Relaxed surfaces of RhGa7O12 (P-1)

Miller indices refer to the conventional cell with roughly a = 7.6 Å, b = 7.7 Å, c = 8.4 Å, alpha = 72.3°, beta = 75.6°, gamma = 67.0°. A slab's termination, or an adsorbate's site, needn't be the most stable one. Unless it was free, the lattice is the bulk crystal's, which may come from another functional.

A (110) slab with H added as an adsorbate (28 Ga, 1 H, 48 O and 4 Rh atoms, net moment 1 μB), relaxed in r2SCAN with the first 52 atoms held:
81
Lattice="8.4357 0 0 0.4314 8.4296 0 0 0 24.5056" pbc="T T F"
O 5.344 0.899 6.017
O 1.005 1.297 5.987
O 7.69 3.128 6.015
O 3.167 3.365 6.01
O 1.427 5.176 6.01
O 5.34 5.432 6.014
O 3.62 7.26 6.012
O 7.513 7.487 5.986
Rh 7.391 1.094 6.119
Ga 1.212 3.235 6.266
Ga 3.383 5.313 6.287
Ga 5.568 7.379 6.268
Ga 2.07 0.051 6.871
Ga 4.275 2.151 6.881
Ga 6.498 4.262 6.881
Ga 8.702 6.357 6.868
O 3.158 1.112 7.939
O 5.39 3.203 7.924
O 7.591 5.325 7.94
O 1.386 7.414 7.874
O 7.419 1.067 8.084
O 1.207 3.21 8.163
O 3.39 5.298 8.189
O 5.591 7.386 8.164
Ga 6.26 0.055 9.113
Ga 8.493 2.168 9.117
Ga 2.253 4.292 9.206
Ga 4.47 6.371 9.201
Ga 3.232 1.046 9.87
Ga 5.455 3.153 9.867
Ga 7.619 5.261 9.876
Rh 1.368 7.427 9.929
O 5.174 1.234 9.991
O 7.375 3.319 9.992
O 1.167 1.029 10.086
O 3.397 3.091 10.064
O 5.604 5.198 10.086
O 1.105 5.41 10.071
O 7.758 7.312 10.091
O 3.396 7.578 10.05
O 3.055 1.173 11.92
O 5.331 3.32 11.915
O 3.548 5.221 11.935
O 7.485 5.434 11.92
O 1.256 7.541 11.941
O 7.484 0.968 12.015
O 1.257 3.054 11.956
O 5.714 7.312 12.014
Ga 0.99 1.156 12.136
Rh 3.285 3.204 12.077
Ga 5.47 5.371 12.13
Ga 7.634 7.478 12.138
Ga 8.605 4.246 12.807
Ga 2.415 6.354 12.794
Ga 4.199 0.067 12.888
Ga 6.367 2.129 12.899
O 1.256 5.352 13.812
O 5.246 1.131 13.89
O 7.498 3.223 13.864
O 3.456 7.437 13.856
O 1.079 1.06 14.071
O 5.498 5.312 14.093
O 7.716 7.409 14.089
O 3.251 3.219 14.167
Ga 8.258 0.176 15.068
Ga 2.209 2.062 15.167
Ga 4.408 4.248 15.163
Ga 6.636 6.336 15.153
Ga 1.301 5.153 15.672
Ga 3.651 7.38 15.719
Ga 7.493 3.234 15.773
O 1.068 3.291 16.004
O 7.822 5.169 16.004
O 3.179 5.507 15.971
O 3.17 0.81 16.135
Rh 5.284 1.108 16.134
O 7.362 1.341 16.137
O 5.58 3.215 16.136
O 1.326 7.341 16.106
O 5.495 7.415 16.118
H 1.193 7.516 17.047

A (110) slab with H added as an adsorbate (28 Ga, 1 H, 48 O and 4 Rh atoms, net moment 1 μB), relaxed in r2SCAN with the first 52 atoms held:
81
Lattice="8.4357 0 0 0.4314 8.4296 0 0 0 24.5056" pbc="T T F"
O 5.344 0.899 6.017
O 1.005 1.297 5.987
O 7.69 3.128 6.015
O 3.167 3.365 6.01
O 1.427 5.176 6.01
O 5.34 5.432 6.014
O 3.62 7.26 6.012
O 7.513 7.487 5.986
Rh 7.391 1.094 6.119
Ga 1.212 3.235 6.266
Ga 3.383 5.313 6.287
Ga 5.568 7.379 6.268
Ga 2.07 0.051 6.871
Ga 4.275 2.151 6.881
Ga 6.498 4.262 6.881
Ga 8.702 6.357 6.868
O 3.158 1.112 7.939
O 5.39 3.203 7.924
O 7.591 5.325 7.94
O 1.386 7.414 7.874
O 7.419 1.067 8.084
O 1.207 3.21 8.163
O 3.39 5.298 8.189
O 5.591 7.386 8.164
Ga 6.26 0.055 9.113
Ga 8.493 2.168 9.117
Ga 2.253 4.292 9.206
Ga 4.47 6.371 9.201
Ga 3.232 1.046 9.87
Ga 5.455 3.153 9.867
Ga 7.619 5.261 9.876
Rh 1.368 7.427 9.929
O 5.174 1.234 9.991
O 7.375 3.319 9.992
O 1.167 1.029 10.086
O 3.397 3.091 10.064
O 5.604 5.198 10.086
O 1.105 5.41 10.071
O 7.758 7.312 10.091
O 3.396 7.578 10.05
O 3.055 1.173 11.92
O 5.331 3.32 11.915
O 3.548 5.221 11.935
O 7.485 5.434 11.92
O 1.256 7.541 11.941
O 7.484 0.968 12.015
O 1.257 3.054 11.956
O 5.714 7.312 12.014
Ga 0.99 1.156 12.136
Rh 3.285 3.204 12.077
Ga 5.47 5.371 12.13
Ga 7.634 7.478 12.138
Ga 8.612 4.256 12.807
Ga 2.407 6.345 12.802
Ga 4.187 0.054 12.89
Ga 6.375 2.129 12.893
O 7.495 3.231 13.847
O 1.264 5.333 13.82
O 3.451 7.434 13.847
O 5.237 1.138 13.891
O 1.061 1.092 14.101
O 3.264 3.22 14.138
O 5.498 5.306 14.081
O 7.703 7.424 14.094
Ga 8.384 0.033 15.137
Ga 2.151 2.168 15.143
Ga 4.396 4.26 15.147
Ga 6.583 6.379 15.136
Ga 7.5 3.28 15.737
Ga 1.271 5.319 15.719
Ga 3.463 7.368 15.737
O 3.28 0.931 16.026
O 7.254 1.276 15.999
O 1.014 3.362 16.009
O 7.756 5.213 15.995
O 3.22 5.438 15.997
O 1.509 7.276 16.012
O 5.389 7.481 16.035
Rh 5.267 1.106 16.058
O 5.585 3.164 16.066
H 5.28 1.09 17.595

A (110) slab (28 Ga, 48 O and 4 Rh atoms), relaxed in HSE06+D4 with the first 52 atoms held:
80
Lattice="8.4357 0 0 0.4314 8.4296 0 0 0 24.5056" pbc="T T F"
O 5.344 0.899 6.017
O 1.005 1.297 5.987
O 7.69 3.128 6.015
O 3.167 3.365 6.01
O 1.427 5.176 6.01
O 5.34 5.432 6.014
O 3.62 7.26 6.012
O 7.513 7.487 5.986
Rh 7.391 1.094 6.119
Ga 1.212 3.235 6.266
Ga 3.383 5.313 6.287
Ga 5.568 7.379 6.268
Ga 2.07 0.051 6.871
Ga 4.275 2.151 6.881
Ga 6.498 4.262 6.881
Ga 8.702 6.357 6.868
O 3.158 1.112 7.939
O 5.39 3.203 7.924
O 7.591 5.325 7.94
O 1.386 7.414 7.874
O 7.419 1.067 8.084
O 1.207 3.21 8.163
O 3.39 5.298 8.189
O 5.591 7.386 8.164
Ga 6.26 0.055 9.113
Ga 8.493 2.168 9.117
Ga 2.253 4.292 9.206
Ga 4.47 6.371 9.201
Ga 3.232 1.046 9.87
Ga 5.455 3.153 9.867
Ga 7.619 5.261 9.876
Rh 1.368 7.427 9.929
O 5.174 1.234 9.991
O 7.375 3.319 9.992
O 1.167 1.029 10.086
O 3.397 3.091 10.064
O 5.604 5.198 10.086
O 1.105 5.41 10.071
O 7.758 7.312 10.091
O 3.396 7.578 10.05
O 3.055 1.173 11.92
O 5.331 3.32 11.915
O 3.548 5.221 11.935
O 7.485 5.434 11.92
O 1.256 7.541 11.941
O 7.484 0.968 12.015
O 1.257 3.054 11.956
O 5.714 7.312 12.014
Ga 0.99 1.156 12.136
Rh 3.285 3.204 12.077
Ga 5.47 5.371 12.13
Ga 7.634 7.478 12.138
Ga 8.619 4.261 12.781
Ga 2.4 6.34 12.776
Ga 4.166 0.036 12.868
Ga 6.396 2.145 12.872
O 7.498 3.245 13.807
O 1.264 5.333 13.784
O 3.447 7.421 13.808
O 5.24 1.134 13.893
O 1.066 1.089 14.049
O 5.5 5.305 14.049
O 3.265 3.22 14.103
O 7.704 7.422 14.063
Ga 8.384 0.049 15.093
Ga 2.155 2.153 15.1
Ga 4.385 4.272 15.103
Ga 6.593 6.368 15.094
Ga 7.518 3.249 15.689
Ga 1.271 5.318 15.673
Ga 3.445 7.4 15.691
Rh 5.267 1.108 15.838
O 7.3 1.3 15.93
O 1.032 3.371 15.948
O 7.749 5.194 15.949
O 5.402 7.517 15.932
O 3.233 0.91 15.962
O 5.57 3.129 15.963
O 3.227 5.457 15.95
O 1.493 7.267 15.952

A (110) slab with H added as an adsorbate (28 Ga, 1 H, 48 O and 4 Rh atoms, net moment 1 μB), relaxed in HSE06+D4 with the first 52 atoms held:
81
Lattice="8.4357 0 0 0.4314 8.4296 0 0 0 24.5056" pbc="T T F"
O 5.344 0.899 6.017
O 1.005 1.297 5.987
O 7.69 3.128 6.015
O 3.167 3.365 6.01
O 1.427 5.176 6.01
O 5.34 5.432 6.014
O 3.62 7.26 6.012
O 7.513 7.487 5.986
Rh 7.391 1.094 6.119
Ga 1.212 3.235 6.266
Ga 3.383 5.313 6.287
Ga 5.568 7.379 6.268
Ga 2.07 0.051 6.871
Ga 4.275 2.151 6.881
Ga 6.498 4.262 6.881
Ga 8.702 6.357 6.868
O 3.158 1.112 7.939
O 5.39 3.203 7.924
O 7.591 5.325 7.94
O 1.386 7.414 7.874
O 7.419 1.067 8.084
O 1.207 3.21 8.163
O 3.39 5.298 8.189
O 5.591 7.386 8.164
Ga 6.26 0.055 9.113
Ga 8.493 2.168 9.117
Ga 2.253 4.292 9.206
Ga 4.47 6.371 9.201
Ga 3.232 1.046 9.87
Ga 5.455 3.153 9.867
Ga 7.619 5.261 9.876
Rh 1.368 7.427 9.929
O 5.174 1.234 9.991
O 7.375 3.319 9.992
O 1.167 1.029 10.086
O 3.397 3.091 10.064
O 5.604 5.198 10.086
O 1.105 5.41 10.071
O 7.758 7.312 10.091
O 3.396 7.578 10.05
O 3.055 1.173 11.92
O 5.331 3.32 11.915
O 3.548 5.221 11.935
O 7.485 5.434 11.92
O 1.256 7.541 11.941
O 7.484 0.968 12.015
O 1.257 3.054 11.956
O 5.714 7.312 12.014
Ga 0.99 1.156 12.136
Rh 3.285 3.204 12.077
Ga 5.47 5.371 12.13
Ga 7.634 7.478 12.138
Ga 8.605 4.246 12.783
Ga 2.413 6.354 12.772
Ga 4.2 0.067 12.864
Ga 6.368 2.128 12.877
O 7.498 3.224 13.83
O 1.256 5.35 13.779
O 3.456 7.438 13.822
O 5.245 1.132 13.853
O 1.08 1.056 14.054
O 3.251 3.218 14.137
O 5.499 5.312 14.073
O 7.722 7.404 14.069
Ga 8.263 0.17 15.042
Ga 2.211 2.061 15.131
Ga 4.405 4.248 15.127
Ga 6.643 6.33 15.119
Ga 1.301 5.148 15.629
Ga 7.488 3.231 15.726
Ga 3.67 7.381 15.672
O 3.178 5.515 15.923
O 1.071 3.291 15.959
O 7.823 5.159 15.96
O 3.18 0.809 16.081
Rh 5.286 1.109 16.084
O 7.353 1.343 16.082
O 5.574 3.207 16.083
O 1.315 7.341 16.083
O 5.505 7.422 16.066
H 1.187 7.515 17.021
